Relaxed structures: P4132 Ta3Al2C(100) on R-3m RbNdS2(0001)

3 cells of Ta3Al2C(100) on 10 of RbNdS2(0001), with [010] along [1-100]; the film is strained by +3.2% and −0.7% in the plane and −0.8% along its normal. The learned potential PET-MAD placed the film on the substrate, for up to three pairs of terminations. DFT then relaxed up to 6 Å on each side of the interface, with the rest of the substrate held and the rest of the film rigid, and the same atoms of each slab alone.

The interface (42 Al, 21 C, 30 Nd, 30 Rb, 60 S and 63 Ta atoms), relaxed in r2SCAN+rVV10:
246
Lattice="-6.2937 -3.6337 0 10.4895 -18.1684 0 0 0 50.4" pbc="T T F"
Rb 6.263 -18.185 7.022
Rb 4.165 -14.551 7.022
Rb 2.067 -10.918 7.022
Rb -0.031 -7.284 7.022
Rb -2.129 -3.65 7.022
S 8.363 -19.393 9.012
S 6.265 -15.76 9.012
S 4.167 -12.126 9.012
S 2.069 -8.492 9.012
S -0.029 -4.859 9.012
S 4.21 -19.369 9.061
S 2.112 -15.735 9.061
S 0.014 -12.101 9.061
S -2.084 -8.468 9.061
S -4.182 -4.834 9.061
Nd 6.274 -20.599 10.639
Nd 4.176 -16.965 10.639
Nd 8.402 -16.949 10.566
Nd 2.078 -13.331 10.639
Nd 6.304 -13.315 10.566
Nd -0.02 -9.697 10.639
Nd 4.206 -9.681 10.566
Nd -2.118 -6.064 10.639
Nd 2.108 -6.048 10.566
Nd 0.011 -2.414 10.566
S 6.311 -18.154 12.18
S 4.213 -14.521 12.18
S 8.368 -14.546 12.178
S 2.115 -10.887 12.18
S 6.27 -10.912 12.178
S 0.018 -7.253 12.18
S 4.172 -7.279 12.178
S -2.08 -3.62 12.18
S 2.074 -3.645 12.178
S -0.024 -0.011 12.178
Rb 4.196 -19.38 14.435
Rb 2.098 -15.746 14.435
Rb 6.294 -15.746 14.435
Rb 0 -12.112 14.435
Rb 4.196 -12.112 14.435
Rb -2.098 -8.479 14.435
Rb 2.098 -8.479 14.435
Rb -4.196 -4.845 14.435
Rb 0 -4.845 14.435
Rb -2.098 -1.211 14.435
S 4.196 -16.957 16.728
S 8.392 -16.957 16.728
S 2.098 -13.323 16.728
S 6.294 -13.323 16.728
S 0 -9.69 16.728
S 4.196 -9.69 16.728
S -2.098 -6.056 16.728
S 2.098 -6.056 16.728
S -4.196 -2.422 16.728
S 0 -2.422 16.728
Nd 6.294 -18.168 18.254
Nd 4.196 -14.535 18.254
Nd 8.392 -14.535 18.254
Nd 2.098 -10.901 18.254
Nd 6.294 -10.901 18.254
Nd 0 -7.267 18.254
Nd 4.196 -7.267 18.254
Nd -2.098 -3.634 18.254
Nd 2.098 -3.634 18.254
Nd 0 0 18.254
S 4.196 -19.38 19.779
S 2.098 -15.746 19.779
S 6.294 -15.746 19.779
S 0 -12.112 19.779
S 4.196 -12.112 19.779
S -2.098 -8.479 19.779
S 2.098 -8.479 19.779
S -4.196 -4.845 19.779
S 0 -4.845 19.779
S -2.098 -1.211 19.779
Rb 4.196 -16.957 22.073
Rb 8.392 -16.957 22.073
Rb 2.098 -13.323 22.073
Rb 6.294 -13.323 22.073
Rb 0 -9.69 22.073
Rb 4.196 -9.69 22.073
Rb -2.098 -6.056 22.073
Rb 2.098 -6.056 22.073
Rb -4.196 -2.422 22.073
Rb 0 -2.422 22.073
S 2.112 -18.158 24.34
S 6.283 -18.185 24.348
S 4.177 -14.533 24.341
S -2.087 -10.905 24.347
S -0.005 -7.272 24.331
S -4.192 -7.244 24.345
S -0.002 -14.52 24.357
S 2.068 -10.912 24.357
S -6.29 -3.635 24.368
S -2.133 -3.636 24.361
Nd 6.309 -15.736 25.842
Nd 0.01 -4.83 25.845
Nd 4.175 -19.389 25.918
Nd 8.395 -19.375 25.894
Nd 2.072 -15.757 25.895
Nd -0.041 -12.123 25.933
Nd 4.196 -12.096 25.87
Nd -2.11 -8.491 25.884
Nd 2.109 -8.476 25.868
Nd -4.238 -4.859 25.928
S 2.101 -6.045 27.349
S 6.282 -20.572 27.43
S 4.213 -16.945 27.367
S 8.375 -16.95 27.371
S 2.093 -13.324 27.385
S 6.278 -13.329 27.373
S -0.001 -9.662 27.398
S 4.154 -9.706 27.411
S -2.08 -6.07 27.355
S -0.037 -2.457 27.415
Rb 4.173 -14.562 29.345
Rb 0.071 -7.161 29.376
Rb -2.236 -3.793 29.425
Rb 6.339 -18.058 29.459
Rb 1.988 -10.958 29.478
Al 7.374 -14.725 31.891
Al 3.884 -8.662 31.885
Al 0.407 -2.598 31.887
Ta 0.888 -15.717 32.179
Ta -2.597 -9.653 32.176
Ta -6.088 -3.591 32.177
Ta 4.406 -14.237 32.74
Ta 0.909 -8.193 32.73
Ta -2.592 -2.118 32.728
Al 5.219 -19.004 32.787
Al 1.736 -12.948 32.76
Al -1.771 -6.881 32.763
C 8.772 -18.401 33.06
C 5.266 -12.344 33.065
C 1.772 -6.294 33.056
Ta 3.126 -16.97 33.354
Ta -0.366 -10.91 33.354
Ta -3.863 -4.851 33.359
Al -0.969 -4.313 33.447
Al 6.017 -16.434 33.457
Al 2.528 -10.376 33.463
Ta 8.997 -16.351 33.774
Ta 5.505 -10.297 33.775
Ta 2.012 -4.244 33.773
Ta 6.685 -13.54 34.469
Ta 3.189 -7.482 34.463
Ta -0.308 -1.425 34.465
Al 5.515 -20.775 34.577
Al 2.017 -14.715 34.568
Al -1.477 -8.657 34.565
Ta 7.455 -18.54 34.892
Ta 3.958 -12.485 34.897
C -1.179 -12.061 34.948
Ta 0.462 -6.43 34.889
C -4.676 -6.007 34.949
C 2.316 -18.118 34.951
Al 4.465 -15.3 35.328
Al 0.97 -9.242 35.326
Al -2.524 -3.186 35.323
Ta 4.498 -18.253 35.503
Ta 1.004 -12.198 35.499
Ta -2.493 -6.143 35.499
Ta 7.354 -15.867 36.143
Ta 3.859 -9.81 36.142
Ta 0.362 -3.755 36.139
Al 9.842 -17.369 36.308
Al 6.348 -11.312 36.308
Al 2.853 -5.256 36.306
C 6.352 -17.771 36.66
Ta 2.264 -16.769 36.722
C 2.855 -11.713 36.661
Ta -1.231 -10.713 36.72
C -0.64 -5.658 36.658
Ta -4.728 -4.658 36.72
Al 5.628 -13.723 37.088
Al 2.133 -7.666 37.086
Al -1.364 -1.611 37.086
Ta 6.163 -19.901 37.27
Ta 2.666 -13.845 37.27
Ta -0.83 -7.789 37.269
Ta 4.973 -16.557 37.886
Ta 1.476 -10.501 37.886
Ta -2.02 -4.445 37.886
Al 3.364 -19.072 38.082
Al -0.133 -13.016 38.082
Al -3.629 -6.96 38.082
Ta 7.714 -17.656 38.438
Ta 4.217 -11.6 38.438
Ta 0.721 -5.544 38.438
C 3.032 -15.653 38.47
C -0.464 -9.597 38.47
C -3.961 -3.541 38.47
Al 7.223 -14.845 38.822
Al 3.727 -8.788 38.822
Al 0.23 -2.732 38.822
Ta 4.36 -21.61 38.991
Ta 0.864 -15.554 38.991
Ta -2.633 -9.497 38.991
Ta 4.355 -14.285 39.655
Ta 0.859 -8.229 39.655
Ta -2.638 -2.173 39.655
Al 5.306 -18.825 39.8
Al 1.809 -12.768 39.8
Al -1.687 -6.712 39.8
C 8.831 -18.41 40.183
Ta 3.131 -16.99 40.179
C 5.335 -12.354 40.183
Ta -0.365 -10.934 40.179
C 1.838 -6.298 40.183
Ta -3.862 -4.878 40.179
Al 5.993 -16.385 40.598
Al 2.497 -10.329 40.598
Al -1 -4.273 40.598
Ta 9.022 -16.269 40.709
Ta 5.525 -10.213 40.709
Ta 2.029 -4.157 40.709
Ta 6.695 -13.588 41.374
Ta 3.199 -7.532 41.374
Ta -0.297 -1.476 41.374
Al 5.558 -20.714 41.567
Al 2.062 -14.658 41.567
Al -1.435 -8.602 41.567
Ta 7.429 -18.438 41.832
Ta 3.933 -12.382 41.832
Ta 0.436 -6.325 41.832
C 2.353 -18.1 41.856
C -1.144 -12.044 41.856
C -4.641 -5.988 41.856
Ta 4.407 -18.299 42.544
Ta 0.911 -12.243 42.544
Ta -2.586 -6.187 42.544
Al 4.619 -15.328 42.573
Al 1.122 -9.272 42.573
Al -2.374 -3.216 42.573
C 6.037 -17.08 42.884
C 2.541 -11.024 42.884
C -0.956 -4.968 42.884
Ta 7.635 -15.813 43.14
Ta 4.138 -9.757 43.14
Ta 0.642 -3.7 43.14
Al 9.794 -17.506 43.293
Al 6.298 -11.45 43.293
Al 2.801 -5.393 43.293
Ta 2.289 -16.709 43.397
Ta -1.208 -10.652 43.397
Ta -4.704 -4.596 43.397

The strained slab of P4132 Ta3Al2C(100) alone (42 Al, 21 C and 63 Ta atoms), relaxed in r2SCAN+rVV10:
126
Lattice="-6.2937 -3.6337 0 10.4895 -18.1684 0 0 0 25.6" pbc="T T F"
Al 7.341 -14.726 7.029
Al 3.845 -8.67 7.029
Al 0.349 -2.614 7.029
Ta 0.905 -15.723 7.339
Ta -2.591 -9.667 7.339
Ta -6.088 -3.611 7.339
Ta 4.41 -14.243 7.832
Ta 0.913 -8.187 7.832
Ta -2.583 -2.131 7.832
Al 5.224 -19.021 7.892
Al 1.728 -12.964 7.892
Al -1.768 -6.908 7.892
C 8.767 -18.418 8.21
C 5.27 -12.362 8.21
C 1.773 -6.306 8.21
Ta 3.114 -16.98 8.498
Ta -0.383 -10.924 8.498
Ta -3.879 -4.868 8.498
Al 6.014 -16.442 8.595
Al 2.517 -10.386 8.595
Al -0.979 -4.329 8.595
Ta 8.995 -16.363 8.91
Ta 5.498 -10.307 8.91
Ta 2.002 -4.251 8.91
Ta 6.675 -13.549 9.613
Ta 3.179 -7.493 9.613
Ta -0.318 -1.437 9.613
Al 5.512 -20.779 9.71
Al 2.015 -14.723 9.71
Al -1.481 -8.667 9.71
Ta 7.446 -18.554 10.026
Ta 3.949 -12.498 10.026
Ta 0.453 -6.442 10.026
C 2.307 -18.134 10.088
C -1.19 -12.078 10.088
C -4.686 -6.022 10.088
Al 4.463 -15.308 10.456
Al 0.966 -9.252 10.456
Al -2.53 -3.196 10.456
Ta 4.497 -18.264 10.632
Ta 1.001 -12.207 10.632
Ta -2.496 -6.151 10.632
Ta 7.346 -15.882 11.279
Ta 3.849 -9.826 11.279
Ta 0.353 -3.77 11.279
Al 9.838 -17.381 11.447
Al 6.341 -11.325 11.447
Al 2.845 -5.269 11.447
C 6.346 -17.785 11.797
C 2.85 -11.729 11.797
C -0.646 -5.672 11.797
Ta 2.262 -16.782 11.855
Ta -1.235 -10.726 11.855
Ta -4.732 -4.67 11.855
Al 5.62 -13.735 12.225
Al 2.123 -7.679 12.225
Al -1.373 -1.623 12.224
Ta 6.156 -19.915 12.407
Ta 2.659 -13.858 12.407
Ta -0.837 -7.802 12.407
Ta 4.967 -16.569 13.023
Ta 1.47 -10.513 13.023
Ta -2.026 -4.457 13.023
Al 3.358 -19.084 13.22
Al -0.139 -13.028 13.22
Al -3.635 -6.972 13.22
Ta 7.708 -17.668 13.576
C 3.027 -15.665 13.607
Ta 4.212 -11.612 13.576
C -0.47 -9.609 13.607
Ta 0.715 -5.556 13.576
C -3.966 -3.552 13.607
Al 7.218 -14.856 13.959
Al 3.721 -8.8 13.959
Al 0.225 -2.744 13.959
Ta 4.354 -21.622 14.128
Ta 0.858 -15.565 14.128
Ta -2.638 -9.509 14.128
Ta 4.349 -14.297 14.793
Ta 0.853 -8.241 14.793
Ta -2.644 -2.185 14.793
Al 5.3 -18.836 14.937
Al 1.804 -12.78 14.937
Al -1.693 -6.724 14.937
C 8.825 -18.422 15.32
Ta 3.125 -17.002 15.316
C 5.329 -12.366 15.32
Ta -0.371 -10.946 15.316
C 1.832 -6.31 15.32
Ta -3.868 -4.89 15.316
Al 5.987 -16.397 15.735
Al 2.491 -10.341 15.735
Al -1.006 -4.285 15.735
Ta 9.016 -16.281 15.847
Ta 5.519 -10.225 15.847
Ta 2.023 -4.168 15.847
Ta 6.69 -13.6 16.512
Ta 3.193 -7.544 16.512
Ta -0.303 -1.488 16.512
Al 5.552 -20.726 16.704
Al 2.056 -14.67 16.704
Al -1.441 -8.613 16.704
Ta 7.424 -18.449 16.97
C 2.347 -18.112 16.994
Ta 3.927 -12.393 16.97
C -1.15 -12.056 16.994
Ta 0.431 -6.337 16.97
C -4.646 -6 16.994
Ta 4.402 -18.311 17.681
Al 4.613 -15.34 17.711
Ta 0.905 -12.255 17.681
Al 1.117 -9.283 17.711
Ta -2.591 -6.198 17.681
Al -2.38 -3.227 17.711
C 6.032 -17.092 18.021
C 2.535 -11.036 18.021
C -0.961 -4.98 18.021
Ta 7.629 -15.825 18.277
Ta 4.133 -9.768 18.277
Ta 0.636 -3.712 18.277
Al 9.789 -17.517 18.43
Al 6.292 -11.461 18.43
Al 2.796 -5.405 18.43
Ta 2.283 -16.72 18.534
Ta -1.214 -10.664 18.534
Ta -4.71 -4.608 18.534
